Relaxed crystal structures

W2N3 (P63/mcm), relaxed in r2SCAN:
{"group": "P6_3/mcm", "cell": {"a": 4.974, "c": 10.058}, "sites": [["W", "6g", 0.3425, 0, 0.25], ["W", "2b", 0, 0, 0], ["N", "12k", 0.6767, 0, 0.1231]]}

W8N12H (Cm), no spin, relaxed in r2SCAN:
{"group": "Cm", "cell": {"a": 5.016, "b": 8.607, "c": 10.137, "beta": 91.84}, "sites": [["W", "2a", 0, 0, 0], ["W", "2a", 0.0481, 0, 0.4888], ["W", "2a", 0.3202, 0, 0.7538], ["W", "2a", 0.6651, 0, 0.2451], ["W", "4b", 0.1779, 0.1716, 0.247], ["W", "4b", 0.3104, 0.3282, 0.7493], ["N", "2a", 0.3259, 0, 0.1205], ["N", "2a", 0.3498, 0, 0.3762], ["N", "2a", 0.6515, 0, 0.6248], ["N", "2a", 0.6675, 0, 0.8731], ["N", "4b", 0.1385, 0.1616, 0.6248], ["N", "4b", 0.1477, 0.1633, 0.8767], ["N", "4b", 0.3368, 0.3385, 0.1204], ["N", "4b", 0.3521, 0.3399, 0.3723], ["H", "2a", 0.5689, 0, 0.5313]]}

W5N8 (P63/mmc), relaxed in r2SCAN:
{"group": "P6_3/mmc", "cell": {"a": 5.783, "c": 9.966}, "sites": [["W", "2a", 0, 0, 0], ["W", "6h", 0.1762, 0.3524, 0.25], ["W", "2d", "2/3", "1/3", 0.25], ["N", "12k", 0.839, 0.678, 0.1251], ["N", "4f", "1/3", "2/3", 0.1262]]}

W31N48 (P-31m), relaxed in r2SCAN:
{"group": "P-31m", "cell": {"a": 9.995, "c": 10.022}, "sites": [["W", "1b", 0, 0, 0.5], ["W", "3f", 0.5, 0, 0], ["W", "3g", 0.5, 0, 0.5], ["W", "6k", 0.1705, 0, 0.2458], ["W", "6k", 0.673, 0, 0.2507], ["W", "12l", 0.1724, 0.5001, 0.2503], ["N", "6k", 0.3393, 0, 0.1223], ["N", "6k", 0.8339, 0, 0.1349], ["N", "12l", 0.3397, 0.5009, 0.1242], ["N", "6k", 0.3387, 0, 0.3752], ["N", "6k", 0.8398, 0, 0.3777], ["N", "12l", 0.3391, 0.5008, 0.3769]]}

W31N48 (P-31m), relaxed in BEEF-vdW:
{"group": "P-31m", "cell": {"a": 10.058, "c": 10.07}, "sites": [["W", "1b", 0, 0, 0.5], ["W", "3f", 0.5, 0, 0], ["W", "3g", 0.5, 0, 0.5], ["W", "6k", 0.1701, 0, 0.2462], ["W", "6k", 0.6729, 0, 0.2508], ["W", "12l", 0.1722, 0.5001, 0.2504], ["N", "6k", 0.3388, 0, 0.122], ["N", "6k", 0.8335, 0, 0.1349], ["N", "12l", 0.3394, 0.501, 0.1242], ["N", "6k", 0.3381, 0, 0.3754], ["N", "6k", 0.8392, 0, 0.3783], ["N", "12l", 0.3386, 0.5008, 0.3772]]}

HfW7N12 (P-31m), relaxed in r2SCAN:
{"group": "P-31m", "cell": {"a": 5.01, "c": 10.355}, "sites": [["Hf", "1a", 0, 0, 0], ["W", "1b", 0, 0, 0.5], ["W", "6k", 0.3465, 0, 0.2583], ["N", "6k", 0.6763, 0, 0.1399], ["N", "6k", 0.6791, 0, 0.3806]]}

TaW30N48 (P-31m), relaxed in r2SCAN:
{"group": "P-31m", "cell": {"a": 10, "c": 10.044}, "sites": [["Ta", "1b", 0, 0, 0.5], ["W", "3f", 0.5, 0, 0], ["W", "3g", 0.5, 0, 0.5], ["W", "6k", 0.1702, 0, 0.2428], ["W", "6k", 0.6733, 0, 0.2493], ["W", "12l", 0.1726, 0.5002, 0.25], ["N", "6k", 0.3402, 0, 0.1221], ["N", "6k", 0.8332, 0, 0.1322], ["N", "12l", 0.34, 0.5015, 0.1241], ["N", "6k", 0.3392, 0, 0.3742], ["N", "6k", 0.8385, 0, 0.3726], ["N", "12l", 0.3393, 0.5006, 0.3763]]}

W28Mo3N48 (P31m), relaxed in r2SCAN:
{"group": "P31m", "cell": {"a": 9.994, "c": 10.024}, "sites": [["W", "1a", 0, 0, 0.5], ["W", "3c", 0.4993, 0, 0.0033], ["W", "3c", 0.5001, 0, 0.5051], ["Mo", "3c", 0.1693, 0, 0.2514], ["W", "3c", 0.8298, 0, 0.7587], ["W", "3c", 0.6737, 0, 0.2546], ["W", "3c", 0.3267, 0, 0.7532], ["W", "6d", 0.1721, 0.4998, 0.2543], ["W", "6d", 0.8276, 0.5, 0.7537], ["N", "3c", 0.3406, 0, 0.1265], ["N", "3c", 0.6607, 0, 0.8817], ["N", "3c", 0.8326, 0, 0.1398], ["N", "3c", 0.1663, 0, 0.8697], ["N", "6d", 0.3399, 0.5009, 0.1286], ["N", "6d", 0.6604, 0.4991, 0.8798], ["N", "3c", 0.3403, 0, 0.3791], ["N", "3c", 0.6619, 0, 0.6289], ["N", "3c", 0.8382, 0, 0.3829], ["N", "3c", 0.1592, 0, 0.6271], ["N", "6d", 0.339, 0.5007, 0.3806], ["N", "6d", 0.661, 0.4992, 0.6269]]}

W31N48 (Amm2), relaxed in r2SCAN:
{"group": "Amm2", "cell": {"a": 10.036, "b": 17.219, "c": 9.99}, "sites": [["W", "2a", 0, 0, 0.671], ["W", "4d", 0, 0.2481, 0.4181], ["W", "4d", 0, 0.0897, 0.9103], ["W", "4d", 0, 0.0828, 0.414], ["W", "4d", 0, 0.3351, 0.1616], ["W", "4d", 0, 0.3376, 0.6587], ["W", "2b", 0.5, 0, 0.8303], ["W", "2b", 0.5, 0, 0.3265], ["W", "4e", 0.5, 0.2502, 0.0774], ["W", "4e", 0.5, 0.0852, 0.0834], ["W", "4e", 0.5, 0.0854, 0.5864], ["W", "4e", 0.5, 0.3367, 0.3362], ["W", "4e", 0.5, 0.3359, 0.8352], ["W", "4c", 0.2297, 0, 0.0094], ["W", "4c", 0.2524, 0, 0.4966], ["W", "8f", 0.2532, 0.2489, 0.2488], ["N", "4c", 0.1274, 0, 0.3487], ["N", "4c", 0.1241, 0, 0.8403], ["N", "8f", 0.1263, 0.2502, 0.5866], ["N", "8f", 0.1259, 0.1709, 0.8273], ["N", "8f", 0.1258, 0.1673, 0.3258], ["N", "8f", 0.1261, 0.4191, 0.0805], ["N", "8f", 0.1276, 0.4148, 0.5729], ["N", "4c", 0.3739, 0, 0.6635], ["N", "4c", 0.3735, 0, 0.159], ["N", "8f", 0.3727, 0.2497, 0.4109], ["N", "8f", 0.3732, 0.1689, 0.1678], ["N", "8f", 0.373, 0.1691, 0.6688], ["N", "8f", 0.3737, 0.419, 0.9189], ["N", "8f", 0.3751, 0.4204, 0.42]]}

W31N48 (C2), relaxed in r2SCAN:
{"group": "C2", "cell": {"a": 9.986, "b": 17.291, "c": 10.045, "beta": 89.86}, "sites": [["W", "2a", 0, -0.0178, 0], ["W", "2a", 0, 0.5, 0], ["W", "2a", 0, 0.1622, 0], ["W", "4c", 0.2677, 0.2445, 0.0208], ["W", "2b", 0, 0.0014, 0.5], ["W", "2b", 0, 0.5005, 0.5], ["W", "4c", 0.242, 0.2409, 0.4754], ["W", "4c", 0.1725, -0.0004, 0.2476], ["W", "4c", 0.6722, -0.0033, 0.2492], ["W", "4c", 0.4317, 0.245, 0.2545], ["W", "4c", 0.4222, 0.7482, 0.2539], ["W", "4c", 0.9177, 0.0801, 0.2555], ["W", "4c", 0.9157, 0.9102, 0.251], ["W", "4c", 0.413, 0.0834, 0.2511], ["W", "4c", 0.4134, 0.9118, 0.249], ["W", "4c", 0.1569, 0.3351, 0.248], ["W", "4c", 0.1691, 0.6609, 0.2494], ["W", "4c", 0.6691, 0.3319, 0.2519], ["N", "4c", 0.3383, -0.0019, 0.1228], ["N", "4c", 0.8407, -0.0045, 0.1246], ["N", "4c", 0.5941, 0.2472, 0.1251], ["N", "4c", 0.5845, 0.7493, 0.1162], ["N", "4c", 0.8346, 0.1652, 0.1219], ["N", "4c", 0.8348, 0.8266, 0.1277], ["N", "4c", 0.3417, 0.1667, 0.1222], ["N", "4c", 0.3311, 0.8259, 0.1271], ["N", "4c", 0.0802, 0.4172, 0.1221], ["N", "4c", 0.0822, 0.5781, 0.1241], ["N", "4c", 0.5854, 0.4125, 0.1229], ["N", "4c", 0.5762, 0.5774, 0.1151], ["N", "4c", 0.3372, -0.0027, 0.3761], ["N", "4c", 0.8388, -0.0052, 0.3768], ["N", "4c", 0.5954, 0.2459, 0.3739], ["N", "4c", 0.5847, 0.7511, 0.3749], ["N", "4c", 0.8336, 0.1662, 0.3768], ["N", "4c", 0.8281, 0.8255, 0.3741], ["N", "4c", 0.337, 0.1662, 0.3763], ["N", "4c", 0.331, 0.8263, 0.3763], ["N", "4c", 0.0799, 0.4169, 0.375], ["N", "4c", 0.0824, 0.578, 0.3769], ["N", "4c", 0.582, 0.416, 0.3733], ["N", "4c", 0.5772, 0.5737, 0.3761]]}

W25N36 (P321), no spin, relaxed in r2SCAN:
{"group": "P321", "cell": {"a": 8.602, "c": 10.246}, "sites": [["W", "1a", 0, 0, 0], ["W", "3e", 0.3317, 0, 0], ["W", "3f", 0.3349, 0, 0.5], ["W", "6g", 0.1127, 0.2217, 0.2598], ["W", "6g", 0.4485, 0.2304, 0.2531], ["W", "6g", 0.1132, 0.561, 0.2496], ["N", "6g", 0.221, 0.1115, 0.1329], ["N", "6g", 0.2122, 0.4359, 0.126], ["N", "6g", 0.5466, 0.1103, 0.1269], ["N", "6g", 0.2293, 0.1119, 0.3818], ["N", "6g", 0.2156, 0.4449, 0.3773], ["N", "6g", 0.5497, 0.1083, 0.3768]]}

KW7N12 (P-31m), relaxed in BEEF-vdW:
{"group": "P-31m", "cell": {"a": 5.072, "c": 12.009}, "sites": [["K", "1a", 0, 0, 0], ["W", "1b", 0, 0, 0.5], ["W", "6k", 0.3435, 0, 0.2875], ["N", "6k", 0.6747, 0, 0.1934], ["N", "6k", 0.6811, 0, 0.3967]]}

KW7N12 (P-31m), relaxed in r2SCAN:
{"group": "P-31m", "cell": {"a": 5.041, "c": 11.925}, "sites": [["K", "1a", 0, 0, 0], ["W", "1b", 0, 0, 0.5], ["W", "6k", 0.3451, 0, 0.2869], ["N", "6k", 0.6765, 0, 0.193], ["N", "6k", 0.6826, 0, 0.3961]]}

KW19N30 (P-62m), relaxed in r2SCAN:
{"group": "P-62m", "cell": {"a": 5.006, "c": 26.97}, "sites": [["K", "1a", 0, 0, 0], ["W", "6i", 0.3467, 0, 0.127], ["W", "2e", 0, 0, 0.2183], ["W", "6i", 0.6558, 0, 0.3144], ["W", "2e", 0, 0, 0.4064], ["W", "3g", 0.3435, 0, 0.5], ["N", "6i", 0.6761, 0, 0.0851], ["N", "6i", 0.6793, 0, 0.1759], ["N", "6i", 0.32, 0, 0.268], ["N", "6i", 0.3231, 0, 0.3616], ["N", "6i", 0.6785, 0, 0.4531]]}

KW19N30 (P-6), relaxed in r2SCAN:
{"group": "P-6", "cell": {"a": 5.005, "c": 26.963}, "sites": [["K", "1c", "1/3", "2/3", 0], ["W", "6l", 0.345, 0.0005, 0.127], ["W", "2g", 0, 0, 0.218], ["W", "6l", 0.6556, 0, 0.3144], ["W", "2g", 0, 0, 0.4063], ["W", "3k", 0.3435, 0, 0.5], ["N", "6l", 0.6742, -0.0003, 0.085], ["N", "6l", 0.6784, 0, 0.1758], ["N", "6l", 0.3197, 0, 0.268], ["N", "6l", 0.3231, 0, 0.3615], ["N", "6l", 0.6785, 0, 0.4531]]}

KW19N30 (Amm2), relaxed in r2SCAN:
{"group": "Amm2", "cell": {"a": 26.639, "b": 8.738, "c": 5.062}, "sites": [["K", "2a", 0, 0, 0.7041], ["N", "4c", 0.0889, 0, 0.0002], ["N", "8f", 0.0839, 0.335, 0.0077], ["W", "4c", 0.1232, 0, 0.3162], ["W", "8f", 0.1288, 0.1818, 0.8128], ["N", "4c", 0.1714, 0, 0.6768], ["N", "8f", 0.1751, 0.3331, 0.6661], ["W", "4c", 0.2167, 0, 0.0081], ["N", "4c", 0.2656, 0, 0.3204], ["N", "8f", 0.2659, 0.1585, 0.8392], ["W", "4c", 0.3131, 0, 0.6559], ["W", "8f", 0.3127, 0.3279, 0.6711], ["N", "4c", 0.3601, 0, 0.3205], ["N", "8f", 0.3602, 0.1608, 0.8391], ["W", "4c", 0.4059, 0, -0.0001], ["N", "4c", 0.4527, 0, 0.6796], ["N", "8f", 0.4527, 0.3397, 0.6604], ["W", "2b", 0.5, 0, 0.3436], ["W", "4e", 0.5, 0.1717, 0.8284]]}
